Relaxed point defects in PdIn (P6/mmm)

Each is one defect in a periodic cell, named by the atoms that it adds and removes. Nearby atoms may have rearranged, and its site needn't be the most stable one. Unless it was free, the lattice is the bulk crystal's, which may come from another functional.

One interstitial H atom (HIn18Pd18), relaxed in r2SCAN with the lattice free:
37
Lattice="-0.0236 -0.0136 9.0041 0.0481 9.6835 -0.0149 -8.4102 4.8001 0.0149" pbc="T T T"
Pd -5.6 4.813 0.012
In -2.78 4.827 0
Pd -6.976 7.217 0.046
Pd -1.358 7.233 -0.003
Pd -8.374 9.639 0.046
In -8.346 14.468 0
H -7.106 8.757 0.873
In -2.797 8.034 2.25
In -2.788 11.25 2.25
In -0.128 3.129 2.31
In -5.564 6.399 2.271
In -8.377 11.271 2.271
In -5.578 12.85 2.25
Pd -1.435 2.375 4.545
Pd -5.63 4.784 4.517
In -2.821 4.797 4.518
Pd -0.009 4.81 4.495
Pd -7.023 7.193 4.51
Pd -4.207 7.212 4.51
Pd -1.398 7.221 4.502
In -5.609 9.621 4.496
Pd -2.799 9.636 4.504
In 0.018 9.647 4.503
Pd -6.995 12.039 4.51
Pd -4.191 12.047 4.504
In -2.798 8.013 6.749
In -2.771 11.259 6.749
In -5.596 12.859 6.749
In -0.019 3.192 6.756
In -5.605 6.409 6.761
In -8.389 11.23 6.761
In -5.465 9.704 8.828
Pd -4.204 2.414 9.01
Pd -1.416 2.386 9
Pd -4.194 7.218 8.997
Pd -2.738 9.641 8.995
Pd -6.983 12.047 8.997
